Relaxed structures: Ca(001) on TiN(110) (rock salt structure)

The metal film is strained to fit the substrate, and the learned potential PET-MAD placed it. DFT then relaxed the substrate's upper half and the film's two nearest planes, with the rest of the film rigid.

The strained film alone (32 Ca atoms), relaxed in r2SCAN+rVV10:
32
Lattice="2.9876 4.2251 0 -17.9258 12.6754 0 0 0 29.5071" pbc="T T F"
Ca -2.603 6.431 15.35
Ca -1.857 2.735 15.363
Ca 1.874 3.264 15.366
Ca -6.331 5.902 15.353
Ca -10.812 9.069 15.357
Ca -7.074 9.598 15.369
Ca -15.306 12.237 15.359
Ca -11.566 12.762 15.357
Ca 0.383 1.148 18.175
Ca -4.094 4.319 18.162
Ca -0.36 4.848 18.17
Ca -8.574 7.487 18.175
Ca -4.842 8.018 18.162
Ca -13.059 10.655 18.164
Ca -9.325 11.185 18.17
Ca -13.807 14.349 18.175
Ca -1.853 2.734 21.077
Ca 1.882 3.263 21.077
Ca -6.334 5.903 21.077
Ca -2.6 6.431 21.077
Ca -10.816 9.072 21.077
Ca -7.081 9.6 21.077
Ca -15.297 12.241 21.077
Ca -11.563 12.769 21.077
Ca 0.388 1.15 23.851
Ca -4.094 4.319 23.851
Ca -0.359 4.847 23.851
Ca -8.575 7.488 23.851
Ca -4.84 8.016 23.851
Ca -13.057 10.657 23.851
Ca -9.322 11.185 23.851
Ca -13.803 14.354 23.851

The substrate's slab alone (54 N and 54 Ti atoms), relaxed in r2SCAN+rVV10:
108
Lattice="2.9876 4.2251 0 -17.9258 12.6754 0 0 0 29.5071" pbc="T T F"
N -4.482 4.226 5.5
N -1.494 4.226 5.5
N 1.494 4.226 5.5
N -10.457 8.451 5.5
N -7.469 8.451 5.5
N -4.482 8.451 5.5
N -16.432 12.676 5.5
N -13.445 12.676 5.5
N -10.457 12.676 5.5
Ti -1.494 2.112 5.639
Ti 1.494 2.112 5.639
Ti -7.469 6.337 5.639
Ti -4.482 6.337 5.639
Ti -1.494 6.337 5.639
Ti -13.444 10.562 5.639
Ti -10.457 10.562 5.639
Ti -7.469 10.562 5.639
Ti -13.444 14.787 5.639
N -2.988 2.112 6.949
N 0 2.112 6.949
Ti -2.989 4.225 6.859
Ti -0.001 4.225 6.859
Ti 2.987 4.225 6.859
N -8.963 6.338 6.949
N -5.975 6.338 6.949
N -2.988 6.338 6.949
Ti -8.964 8.45 6.859
Ti -5.976 8.45 6.859
Ti -2.989 8.45 6.859
N -14.938 10.563 6.949
N -11.951 10.563 6.949
N -8.963 10.563 6.949
Ti -14.939 12.675 6.859
Ti -11.951 12.675 6.859
Ti -8.964 12.675 6.859
N -14.938 14.788 6.949
Ti -1.494 2.113 8.447
Ti 1.494 2.113 8.447
N -4.481 4.225 8.447
N -1.494 4.225 8.447
N 1.494 4.225 8.447
Ti -7.469 6.338 8.447
Ti -4.481 6.338 8.447
Ti -1.494 6.338 8.447
N -10.457 8.45 8.447
N -7.469 8.45 8.447
N -4.481 8.45 8.447
Ti -13.444 10.563 8.447
Ti -10.457 10.563 8.447
Ti -7.469 10.563 8.447
N -16.432 12.675 8.447
N -13.444 12.675 8.447
N -10.457 12.675 8.447
Ti -13.444 14.788 8.447
N -2.988 2.112 9.945
N 0 2.112 9.945
N -8.963 6.338 9.945
N -5.975 6.338 9.945
N -2.988 6.338 9.945
N -14.938 10.563 9.945
N -11.951 10.563 9.945
N -8.963 10.563 9.945
N -14.938 14.788 9.945
Ti 0 0 9.973
Ti -5.975 4.225 9.973
Ti -2.988 4.225 9.973
Ti 0 4.225 9.973
Ti -11.95 8.45 9.973
Ti -8.963 8.45 9.973
Ti -5.975 8.45 9.973
Ti -14.938 12.675 9.973
Ti -11.95 12.675 9.973
Ti -1.494 2.112 11.541
Ti 1.493 2.112 11.541
N -4.482 4.225 11.46
N -1.494 4.225 11.46
N 1.493 4.225 11.46
Ti -7.47 6.337 11.541
Ti -4.482 6.337 11.541
Ti -1.494 6.337 11.541
N -10.457 8.45 11.46
N -7.47 8.45 11.46
N -4.482 8.45 11.46
Ti -13.445 10.562 11.541
Ti -10.457 10.562 11.541
Ti -7.47 10.562 11.541
N -16.432 12.675 11.46
N -13.445 12.675 11.46
N -10.457 12.675 11.46
Ti -13.445 14.787 11.541
Ti -2.988 4.224 12.768
Ti -0.001 4.224 12.768
Ti 2.987 4.224 12.768
Ti -8.963 8.45 12.768
Ti -5.976 8.45 12.768
Ti -2.988 8.45 12.768
Ti -14.939 12.675 12.768
Ti -11.951 12.675 12.768
Ti -8.963 12.675 12.768
N -2.988 2.112 12.901
N 0 2.112 12.901
N -8.963 6.337 12.901
N -5.975 6.337 12.901
N -2.988 6.337 12.901
N -14.938 10.562 12.901
N -11.951 10.562 12.901
N -8.963 10.562 12.901
N -14.938 14.788 12.901

The strained film alone (32 Ca atoms), relaxed in r2SCAN+rVV10:
32
Lattice="2.9876 4.2251 0 -17.9258 12.6754 0 0 0 29.5071" pbc="T T F"
Ca -2.056 2.179 14.904
Ca 1.679 2.707 14.904
Ca -6.537 5.348 14.904
Ca -2.803 5.876 14.904
Ca -11.019 8.516 14.904
Ca -7.284 9.045 14.904
Ca -15.5 11.685 14.904
Ca -11.766 12.213 14.904
Ca 0.187 0.597 17.763
Ca -4.295 3.766 17.763
Ca -0.56 4.294 17.763
Ca -8.776 6.934 17.763
Ca -5.041 7.463 17.763
Ca -13.257 10.103 17.763
Ca -9.523 10.631 17.763
Ca -14.004 13.8 17.763
Ca -2.052 2.182 20.684
Ca 1.683 2.71 20.684
Ca -6.533 5.351 20.684
Ca -2.798 5.879 20.684
Ca -11.014 8.52 20.684
Ca -7.28 9.048 20.684
Ca -15.496 11.688 20.684
Ca -11.761 12.217 20.684
Ca 0.189 0.598 23.459
Ca -4.292 3.766 23.459
Ca -0.558 4.294 23.459
Ca -8.774 6.935 23.459
Ca -5.039 7.463 23.459
Ca -13.255 10.104 23.459
Ca -9.521 10.632 23.459
Ca -14.002 13.801 23.459
